Relaxed structures: Pm-3m YPt3(110) on Pnma CaSnO3(001)

2 cells of YPt3(110) on 1 of CaSnO3(001), with [1-10] along [100]; the film is strained by −1.7% and −3.6% in the plane and +3.0% along its normal. The learned potential PET-MAD placed the film on the substrate, for up to three pairs of terminations. DFT then relaxed up to 6 Å on each side of the interface, with the rest of the substrate held and the rest of the film rigid, and the same atoms of each slab alone.

The interface (14 Ca, 42 O, 24 Pt, 14 Sn and 8 Y atoms), relaxed in r2SCAN+rVV10:
102
Lattice="5.6828 0 0 0 7.8854 0 0 0 44.8" pbc="T T F"
O 1.856 0.077 6.884
O 1.857 3.865 6.884
O 5.346 5.914 7.098
Ca 2.968 5.916 7.364
Ca 2.935 1.973 7.633
Sn 0.146 4.022 7.828
Sn 0.145 7.806 7.826
O 5.314 1.972 7.894
O 3.999 4.301 8.812
O 4.001 7.527 8.811
O 1.009 4.285 9.623
O 1.01 7.541 9.622
O 2.567 1.97 9.905
Sn 2.828 3.944 10.497
Ca 5.336 5.914 10.511
Sn 2.829 7.883 10.497
Ca 0.265 1.972 10.592
O 3.052 5.915 11.071
O 4.504 0.44 11.624
O 4.503 3.503 11.624
O 1.7 0.425 12.191
O 1.7 3.517 12.191
O 0.218 5.914 12.709
Ca 3.147 1.971 13.201
Sn 0 0 13.278
Sn 0 3.943 13.278
Ca 2.535 5.914 13.356
O 5.465 1.971 13.848
O 3.982 4.368 14.365
O 3.982 7.46 14.365
O 1.141 4.368 14.947
O 1.141 7.46 14.947
O 2.624 1.971 15.463
Sn 2.841 0 16.033
Sn 2.841 3.943 16.033
Ca 5.377 5.914 15.956
Ca 0.306 1.971 16.111
O 3.059 5.914 16.603
O 4.542 0.425 17.12
O 4.542 3.517 17.12
O 1.7 0.425 17.702
O 1.7 3.517 17.702
O 0.218 5.914 18.219
Ca 3.147 1.971 18.711
Sn 0 0 18.788
Sn 0 3.943 18.788
Ca 2.535 5.914 18.866
O 5.465 1.971 19.358
O 3.982 4.368 19.875
O 3.982 7.46 19.875
O 1.14 7.445 20.436
O 1.131 4.369 20.456
O 2.617 1.982 20.953
Ca 5.369 5.917 21.432
Sn 2.821 0.017 21.522
Sn 2.831 3.942 21.536
Ca 0.265 2.002 21.641
O 3.057 5.925 22.075
O 4.48 0.464 22.668
O 4.486 3.543 22.709
O 1.617 0.477 23.14
O 1.649 3.492 23.18
O 0.247 5.925 23.654
Ca 3.018 1.945 24.2
Ca 2.602 5.903 24.294
Sn 5.624 7.864 24.321
Sn 5.666 4.003 24.363
O 5.212 2.001 24.946
O 3.925 7.389 25.402
O 4.022 4.411 25.605
Pt 1.365 0.184 26.485
Pt 1.514 4.16 26.504
Y 4.747 6.086 26.993
Y 4.979 2.324 27.157
Pt 2.253 2.151 27.933
Pt 2.102 6.168 27.994
Pt 0.589 0.258 29.139
Pt 0.603 4.177 29.13
Pt 3.579 0.219 29.205
Pt 3.556 4.212 29.165
Pt 4.889 2.225 30.582
Pt 4.885 6.145 30.601
Y 2.048 2.216 30.734
Y 2.042 6.16 30.762
Pt 0.626 0.241 32.172
Pt 3.468 0.24 32.173
Pt 0.626 4.184 32.172
Pt 3.468 4.183 32.173
Y 4.881 2.212 33.623
Y 4.881 6.155 33.623
Pt 2.029 2.212 33.709
Pt 2.029 6.155 33.709
Pt 0.666 0.243 35.175
Pt 3.437 0.242 35.155
Pt 0.666 4.186 35.175
Pt 3.437 4.184 35.155
Pt 4.966 2.214 36.495
Pt 4.966 6.156 36.495
Y 2.053 2.213 36.84
Y 2.053 6.156 36.84
Pt 3.874 0.243 37.885
Pt 3.874 4.186 37.885

The strained slab of Pm-3m YPt3(110) alone (24 Pt and 8 Y atoms), relaxed in r2SCAN+rVV10:
32
Lattice="5.6828 0 0 0 7.8854 0 0 0 25.6" pbc="T T F"
Pt 0.974 0.276 7.143
Pt 0.974 4.219 7.143
Y 4.845 2.247 8.157
Y 4.845 6.19 8.157
Pt 2.101 2.248 8.519
Pt 2.101 6.19 8.519
Pt 0.59 0.276 9.822
Pt 3.493 0.276 9.823
Pt 0.59 4.219 9.822
Pt 3.493 4.219 9.823
Pt 4.839 2.247 11.255
Pt 4.839 6.19 11.255
Y 2.01 2.247 11.367
Y 2.01 6.19 11.367
Pt 0.587 0.276 12.797
Pt 3.429 0.276 12.798
Pt 0.587 4.219 12.797
Pt 3.429 4.218 12.798
Y 4.841 2.248 14.248
Y 4.841 6.19 14.248
Pt 1.989 2.248 14.335
Pt 1.989 6.19 14.335
Pt 0.627 0.278 15.8
Pt 3.398 0.277 15.781
Pt 0.627 4.221 15.8
Pt 3.398 4.22 15.781
Pt 4.927 2.249 17.12
Pt 4.927 6.192 17.12
Y 2.014 2.248 17.465
Y 2.014 6.191 17.465
Pt 3.835 0.278 18.51
Pt 3.835 4.221 18.51

The interface (14 Ca, 42 O, 24 Pt, 14 Sn and 8 Y atoms), relaxed in r2SCAN+rVV10:
102
Lattice="5.6828 0 0 0 7.8854 0 0 0 44.8" pbc="T T F"
O 1.856 0.077 7.208
O 1.857 3.865 7.209
O 5.346 5.914 7.423
Ca 2.968 5.916 7.688
Ca 2.935 1.973 7.958
O 5.314 1.972 8.219
Sn 0.146 4.022 8.152
Sn 0.145 7.806 8.15
O 3.999 4.301 9.136
O 4.001 7.527 9.136
O 1.009 4.285 9.947
O 1.01 7.541 9.947
O 2.567 1.97 10.229
Sn 2.828 3.944 10.822
Ca 5.336 5.914 10.835
Sn 2.829 7.883 10.822
Ca 0.265 1.972 10.917
O 3.052 5.915 11.396
O 4.504 0.44 11.948
O 4.503 3.503 11.949
O 1.7 0.425 12.516
O 1.7 3.517 12.516
O 0.218 5.914 13.033
Ca 3.147 1.971 13.525
Sn 0 0 13.603
Sn 0 3.943 13.603
Ca 2.535 5.914 13.68
O 5.465 1.971 14.172
O 3.982 4.368 14.689
O 3.982 7.46 14.689
O 1.141 4.368 15.271
O 1.141 7.46 15.271
O 2.624 1.971 15.788
Ca 5.377 5.914 16.28
Sn 2.841 0 16.358
Ca 0.306 1.971 16.435
Sn 2.841 3.943 16.358
O 3.059 5.914 16.927
O 4.542 0.425 17.444
O 4.542 3.517 17.444
O 1.7 0.425 18.026
O 1.7 3.517 18.026
O 0.218 5.914 18.543
Ca 3.147 1.971 19.035
Sn 0 0 19.113
Sn 0 3.943 19.113
Ca 2.535 5.914 19.19
O 5.465 1.971 19.682
O 3.982 4.368 20.199
O 3.982 7.46 20.199
O 1.148 4.378 20.769
O 1.148 7.45 20.77
O 2.608 1.971 21.286
Ca 5.371 5.914 21.76
Sn 2.837 0.01 21.86
Ca 0.296 1.971 21.936
Sn 2.837 3.932 21.86
O 3.054 5.914 22.414
O 4.536 0.457 22.936
O 4.536 3.485 22.936
O 1.624 0.45 23.503
O 1.624 3.491 23.503
O 0.185 5.913 24.022
Ca 3.09 1.971 24.518
Ca 2.473 5.913 24.592
Sn 5.631 3.951 24.654
Sn 5.631 7.876 24.655
O 3.685 4.172 25.346
O 3.686 7.654 25.345
O 5.402 1.97 25.377
Pt 0.999 4.22 27.105
Pt 0.998 7.602 27.106
Pt 3.659 4.075 27.31
Pt 3.659 7.747 27.311
Y 5.329 1.968 27.951
Pt 2.399 1.968 28.692
Y 5.225 5.91 28.723
Pt 2.373 5.91 28.858
Pt 0.944 0.073 30.088
Pt 3.853 0.069 30.071
Pt 0.944 3.862 30.088
Pt 3.853 3.865 30.071
Pt 5.241 1.967 31.539
Y 2.395 1.967 31.637
Y 2.4 5.91 31.621
Pt 5.247 5.91 31.594
Pt 0.977 3.938 33.088
Pt 3.808 3.939 33.089
Pt 0.977 7.881 33.088
Pt 3.808 7.881 33.089
Y 5.234 1.967 34.546
Y 5.234 5.91 34.546
Pt 2.394 1.968 34.642
Pt 2.394 5.91 34.642
Pt 1.008 3.94 36.161
Pt 3.783 3.94 36.163
Pt 1.008 7.883 36.161
Pt 3.783 7.883 36.163
Pt 5.237 1.971 37.352
Pt 5.237 5.914 37.352
Y 2.393 1.971 37.603
Y 2.393 5.913 37.603

The strained slab of Pm-3m YPt3(110) alone (24 Pt and 8 Y atoms), relaxed in r2SCAN+rVV10:
32
Lattice="5.6828 0 0 0 7.8854 0 0 0 24" pbc="T T F"
Pt 1.008 3.935 6.824
Pt 3.753 3.935 6.824
Pt 1.008 7.878 6.824
Pt 3.753 7.878 6.824
Y 5.222 1.964 8.134
Y 5.222 5.906 8.133
Pt 2.38 1.964 8.276
Pt 2.38 5.907 8.276
Pt 0.956 3.935 9.71
Pt 3.804 3.935 9.71
Pt 0.956 7.877 9.71
Pt 3.804 7.877 9.71
Y 2.379 1.963 11.201
Pt 5.22 1.963 11.15
Y 2.379 5.906 11.201
Pt 5.22 5.906 11.15
Pt 0.963 3.934 12.657
Pt 3.794 3.935 12.658
Pt 0.963 7.877 12.657
Pt 3.794 7.877 12.658
Y 5.22 1.964 14.116
Y 5.22 5.906 14.116
Pt 2.38 1.964 14.211
Pt 2.38 5.906 14.211
Pt 0.994 3.936 15.73
Pt 3.769 3.936 15.733
Pt 0.994 7.879 15.73
Pt 3.769 7.879 15.733
Pt 5.223 1.967 16.921
Pt 5.223 5.91 16.921
Y 2.38 1.967 17.172
Y 2.38 5.909 17.172

The interface (14 Ca, 42 O, 24 Pt, 14 Sn and 8 Y atoms), relaxed in r2SCAN+rVV10:
102
Lattice="5.6828 0 0 0 7.8854 0 0 0 44.8" pbc="T T F"
O 1.856 0.077 7.136
O 1.857 3.865 7.137
O 5.346 5.914 7.35
Ca 2.968 5.916 7.616
Ca 2.935 1.973 7.886
O 5.314 1.972 8.147
Sn 0.146 4.022 8.08
Sn 0.145 7.806 8.078
O 3.999 4.301 9.064
O 4.001 7.527 9.064
O 1.009 4.285 9.876
O 1.01 7.541 9.874
O 2.567 1.97 10.157
Sn 2.828 3.944 10.75
Sn 2.829 7.883 10.749
Ca 0.265 1.972 10.845
Ca 5.336 5.914 10.763
O 3.052 5.915 11.324
O 4.504 0.44 11.876
O 4.503 3.503 11.877
O 1.7 0.425 12.444
O 1.7 3.517 12.444
O 0.218 5.914 12.961
Sn 0 0 13.531
Ca 3.147 1.971 13.453
Sn 0 3.943 13.531
Ca 2.535 5.914 13.608
O 5.465 1.971 14.1
O 3.982 4.368 14.617
O 3.982 7.46 14.617
O 1.141 4.368 15.199
O 1.141 7.46 15.199
O 2.624 1.971 15.716
Ca 5.377 5.914 16.208
Sn 2.841 0 16.286
Sn 2.841 3.943 16.286
Ca 0.306 1.971 16.363
O 3.059 5.914 16.855
O 4.542 0.425 17.372
O 4.542 3.517 17.372
O 1.7 0.425 17.954
O 1.7 3.517 17.954
O 0.218 5.914 18.471
Sn 0 0 19.041
Ca 3.147 1.971 18.963
Sn 0 3.943 19.041
Ca 2.535 5.914 19.118
O 5.465 1.971 19.61
O 3.982 4.368 20.127
O 3.982 7.46 20.127
O 1.16 4.364 20.685
O 1.127 7.447 20.724
O 2.591 1.97 21.229
Ca 5.385 5.845 21.711
Sn 2.822 0.019 21.779
Sn 2.852 3.947 21.794
Ca 0.27 2.07 21.888
O 3.074 5.938 22.31
O 4.506 0.474 22.869
O 4.535 3.547 22.893
O 1.596 3.517 23.405
O 1.744 0.429 23.581
O 0.325 5.951 23.915
Ca 3.137 2.198 24.366
Ca 2.612 5.995 24.498
Sn 5.627 7.841 24.472
Sn 0.102 4.008 24.833
O 5.294 1.822 25.266
O 3.79 4.241 25.387
O 4.149 7.238 25.742
Y 4.359 1.008 27.26
Pt 1.264 5.117 27.283
Y 4.166 5.226 27.256
Pt 1.513 1.04 27.558
Pt 2.869 3.07 28.754
Pt 5.68 3.085 28.763
Pt 0.012 7.025 28.912
Pt 2.803 7 28.917
Pt 4.274 1.126 30.31
Y 1.41 4.99 30.339
Pt 4.239 5.029 30.297
Y 1.428 1.156 30.387
Pt 2.842 7.014 31.83
Pt 5.681 7.014 31.827
Pt 2.852 3.086 31.856
Pt 5.663 3.087 31.854
Pt 1.421 1.11 33.313
Y 4.262 1.109 33.317
Pt 1.421 5.053 33.313
Y 4.262 5.052 33.317
Pt 0.013 3.083 34.782
Pt 2.835 3.083 34.781
Pt 0.013 7.025 34.782
Pt 2.835 7.025 34.781
Y 1.424 1.11 36.348
Pt 4.266 1.113 36.257
Y 1.424 5.053 36.348
Pt 4.266 5.055 36.257
Pt 2.899 3.083 37.657
Pt 5.639 3.085 37.658
Pt 2.899 7.026 37.657
Pt 5.639 7.028 37.658

The strained slab of Pm-3m YPt3(110) alone (24 Pt and 8 Y atoms), relaxed in r2SCAN+rVV10:
32
Lattice="5.6828 0 0 0 7.8854 0 0 0 24" pbc="T T F"
Y 4.252 1.139 6.864
Y 4.252 5.083 6.864
Pt 1.411 1.139 7.121
Pt 1.411 5.083 7.121
Pt 2.862 3.111 8.286
Pt 5.642 3.111 8.285
Pt 2.862 7.054 8.287
Pt 5.642 7.054 8.286
Pt 4.252 1.14 9.799
Pt 4.252 5.082 9.799
Y 1.41 1.14 9.894
Y 1.41 5.081 9.894
Pt 2.839 3.11 11.338
Pt 5.664 3.11 11.339
Pt 2.839 7.053 11.338
Pt 5.664 7.053 11.339
Pt 1.41 1.139 12.823
Y 4.25 1.138 12.827
Pt 1.41 5.082 12.823
Y 4.25 5.081 12.827
Pt 0.001 3.112 14.293
Pt 2.824 3.112 14.292
Pt 0.001 7.055 14.293
Pt 2.824 7.055 14.292
Pt 4.255 1.142 15.767
Pt 4.255 5.085 15.767
Y 1.412 1.14 15.859
Y 1.412 5.082 15.859
Pt 2.888 3.112 17.168
Pt 5.627 3.114 17.169
Pt 2.888 7.055 17.168
Pt 5.627 7.057 17.169
